Relaxed surfaces of La4Ir (Pbcm)

Miller indices refer to the conventional cell with roughly a = 6.5 Å, b = 7.2 Å, c = 13.3 Å. A slab's termination, or an adsorbate's site, needn't be the most stable one. Unless it was free, the lattice is the bulk crystal's, which may come from another functional.

A (001) slab (8 Ir and 32 La atoms), relaxed in PBEsol:
40
Lattice="7.2731 0 0 0 12.9212 0 0 0 28.8358" pbc="T T F"
La 1.865 9.131 8.329
La 5.501 10.251 8.329
La 6.506 6.739 9.195
La 2.869 12.643 9.195
La 6.539 0.71 9.299
La 2.902 5.751 9.299
Ir 1.407 7.682 10.728
Ir 5.043 11.7 10.728
Ir 1.359 1.047 11.222
La 3.805 2.632 11.224
La 0.169 3.829 11.224
Ir 4.995 5.414 11.222
La 3.957 8.928 11.246
La 0.32 10.453 11.246
La 6.426 0.526 12.864
La 2.789 5.935 12.864
La 6.58 7.063 12.881
La 2.944 12.319 12.881
La 1.729 2.608 14.371
La 5.366 3.852 14.371
La 1.908 9.069 14.465
La 5.544 10.313 14.465
La 4.329 0.602 15.954
La 0.693 5.858 15.954
La 4.484 6.986 15.971
La 0.848 12.396 15.971
La 6.953 2.468 17.59
La 3.316 3.993 17.59
Ir 2.278 7.507 17.614
La 7.104 9.092 17.612
La 3.468 10.289 17.612
Ir 5.914 11.875 17.614
Ir 2.23 1.221 18.108
Ir 5.866 5.24 18.108
La 4.371 7.171 19.537
La 0.734 12.211 19.537
La 4.404 0.278 19.641
La 0.767 6.182 19.641
La 1.772 2.67 20.507
La 5.408 3.79 20.507

A (001) slab (4 Ir and 16 La atoms), relaxed in PBEsol with the first 10 atoms held:
20
Lattice="6.4606 0 0 0 7.2731 0 0 0 27.3255" pbc="T T F"
La 2.621 0.267 11.119
Ir 5.285 1.455 11.119
La 3.84 3.904 11.119
Ir 1.175 5.092 11.119
La 0.569 2.884 12.908
La 5.892 6.521 12.908
La 3.872 1.818 14.418
La 2.589 5.455 14.418
La 0.569 0.752 15.928
La 5.892 4.389 15.928
La 3.624 1.59 8.277
La 2.836 5.226 8.277
La 0.384 2.978 9.249
La 6.077 6.615 9.249
Ir 5.371 2.196 17.729
La 2.593 3.367 17.715
Ir 1.09 5.833 17.729
La 3.868 7.004 17.715
La 0.502 0.608 19.504
La 5.958 4.245 19.504

A (104) slab (16 Ir and 64 La atoms), relaxed in PBEsol with the first 36 atoms held:
80
Lattice="7.2731 0 0 0 29.0165 0 0 0 26.3232" pbc="T T F"
La 6.521 4.194 11.31
La 4.389 18.702 11.31
La 5.455 0.695 11.401
La 0.267 7.921 11.415
La 5.455 15.203 11.401
La 3.369 22.429 11.415
La 6.521 11.575 11.558
La 4.389 26.083 11.558
La 2.884 3.181 11.827
La 0.752 17.689 11.827
La 3.904 6.835 11.97
La 1.818 14.061 11.984
La 7.006 21.343 11.97
La 1.818 28.569 11.984
La 2.884 10.561 12.075
La 0.752 25.07 12.075
Ir 1.455 5.548 12.627
Ir 2.181 20.056 12.627
Ir 5.092 3.454 13.696
Ir 5.818 17.962 13.696
La 4.389 12.948 14.248
La 6.521 27.457 14.248
La 5.455 9.449 14.339
La 5.455 23.957 14.339
La 0.267 2.167 14.353
La 3.369 16.675 14.353
La 6.521 5.821 14.496
La 4.389 20.329 14.496
La 0.752 11.935 14.765
La 2.884 26.443 14.765
La 3.904 1.081 14.908
La 1.818 8.307 14.922
La 7.006 15.589 14.908
La 1.818 22.815 14.922
La 2.884 4.808 15.013
La 0.752 19.316 15.013
La 6.585 9.903 8.31
La 4.325 24.412 8.31
La 4.517 2.827 8.361
La 6.392 17.335 8.361
La 0.246 13.689 8.626
La 3.391 28.198 8.626
Ir 5.825 0.489 8.654
Ir 5.084 14.997 8.654
La 5.381 6.523 8.842
La 2.924 8.915 8.769
La 5.529 21.031 8.842
La 0.713 23.423 8.769
La 0.882 1.861 8.939
La 2.755 16.369 8.939
La 3.802 12.492 9.041
La 7.107 27.001 9.041
La 1.782 5.488 9.326
La 1.854 19.996 9.326
Ir 1.385 11.185 9.701
Ir 2.251 25.694 9.701
Ir 5.081 9.193 10.553
Ir 5.829 23.701 10.553
Ir 2.192 14.317 15.77
Ir 1.444 28.826 15.77
Ir 5.888 12.324 16.623
Ir 5.022 26.833 16.623
La 5.419 3.513 16.997
La 5.491 18.022 16.997
La 3.471 11.017 17.282
La 0.166 25.526 17.282
La 4.518 7.141 17.384
La 6.392 21.649 17.384
La 1.744 2.479 17.482
La 1.892 16.987 17.482
La 6.56 0.087 17.554
La 4.349 14.595 17.554
Ir 2.189 8.512 17.669
La 7.027 9.82 17.697
Ir 1.448 23.021 17.669
La 3.882 24.329 17.697
La 0.881 6.174 17.962
La 0.688 13.607 18.013
La 2.756 20.683 17.962
La 2.948 28.115 18.013

A (103) slab (12 Ir and 48 La atoms), relaxed in PBEsol with the first 22 atoms held:
60
Lattice="7.2731 0 0 0 23.4475 0 0 0 26.509" pbc="T T F"
La 0.752 20.5 11.417
La 4.389 14.087 11.456
La 7.006 16.79 11.78
La 5.455 10.627 11.985
Ir 5.092 4.598 12.098
La 0.752 13.147 12.096
La 6.521 7.047 12.595
Ir 2.181 15.595 12.593
La 1.818 9.567 12.706
La 0.267 3.404 12.911
La 2.884 6.106 13.235
La 6.521 23.14 13.274
La 3.904 2.396 13.598
La 5.455 19.68 13.803
Ir 5.818 13.652 13.916
La 2.884 22.2 13.914
Ir 1.455 1.201 14.411
La 4.389 16.1 14.413
La 1.818 18.62 14.524
La 3.369 12.457 14.729
La 4.389 8.747 15.092
La 0.752 15.16 15.053
La 4.423 19.877 7.695
La 0.852 18.679 8.256
La 0.128 22.263 8.283
La 5.369 16.322 8.553
La 6.338 12.423 8.731
Ir 2.296 21.056 9.19
Ir 5.07 10.101 9.291
La 0.225 8.765 9.42
La 2.726 11.473 9.391
La 1.825 15.131 9.366
La 6.624 4.9 9.634
Ir 5.868 18.866 9.879
La 3.81 7.653 9.978
La 3.031 4.111 10.155
La 5.424 1.66 10.453
Ir 1.386 6.388 10.765
La 4.567 21.411 10.822
La 1.802 0.599 10.911
La 3.361 17.903 11.04
La 6.997 11.344 15.469
La 5.439 5.2 15.598
La 0.931 7.835 15.687
Ir 5.022 22.859 15.745
La 1.787 4.139 16.056
La 6.667 1.689 16.354
La 0.173 21.594 16.531
Ir 2.231 10.381 16.63
La 2.988 0.899 16.875
La 5.462 14.115 17.143
La 6.363 17.774 17.118
La 3.862 20.482 17.089
Ir 1.433 19.146 17.219
Ir 5.932 8.19 17.319
La 2.702 16.823 17.778
La 1.732 12.925 17.956
La 3.765 6.984 18.226
La 4.488 10.568 18.253
La 0.786 9.37 18.814

A (102) slab (12 Ir and 48 La atoms), relaxed in PBEsol:
60
Lattice="7.2731 0 0 0 18.4685 0 0 0 28.6172" pbc="T T F"
La 6.505 6.566 7.802
La 4.404 15.8 7.802
La 3.483 8.968 7.994
La 0.153 18.202 7.994
La 2.808 5.477 8.599
La 0.828 14.711 8.599
Ir 1.331 7.965 9.143
Ir 2.305 17.199 9.143
La 5.598 3.178 9.305
La 5.312 12.412 9.305
Ir 5.065 5.973 10.127
Ir 5.844 15.208 10.127
La 1.842 1.99 10.168
La 1.795 11.224 10.168
La 6.338 8.69 10.597
La 4.572 17.924 10.597
La 0.3 5.255 11.433
La 2.925 7.86 11.445
La 3.336 14.489 11.433
La 0.711 17.094 11.445
La 3.926 4.379 12.412
La 6.984 13.613 12.412
La 6.658 1.68 12.57
La 4.251 10.915 12.57
La 2.882 0.942 13.458
Ir 1.498 3.524 13.536
La 0.754 10.176 13.458
Ir 2.138 12.758 13.536
La 5.416 7.713 13.932
La 5.494 16.947 13.932
La 1.857 6.624 14.685
La 1.779 15.858 14.685
Ir 5.135 1.579 15.081
Ir 5.775 10.813 15.081
La 6.519 4.161 15.159
La 4.391 13.395 15.159
La 3.022 3.422 16.047
La 0.615 12.657 16.047
La 0.289 0.724 16.205
La 3.348 9.958 16.205
La 4.348 6.477 17.172
La 6.973 9.082 17.184
La 6.562 15.711 17.172
La 3.937 18.316 17.184
La 0.935 5.647 18.02
La 2.701 14.881 18.02
La 5.479 3.113 18.449
La 5.431 12.347 18.449
Ir 2.208 8.363 18.49
Ir 1.429 17.598 18.49
La 1.962 1.925 19.312
La 1.675 11.159 19.312
Ir 5.942 6.372 19.474
Ir 4.968 15.606 19.474
La 4.465 8.86 20.018
La 6.445 18.094 20.018
La 3.79 5.369 20.623
La 7.12 14.604 20.623
La 0.768 7.771 20.815
La 2.869 17.005 20.815
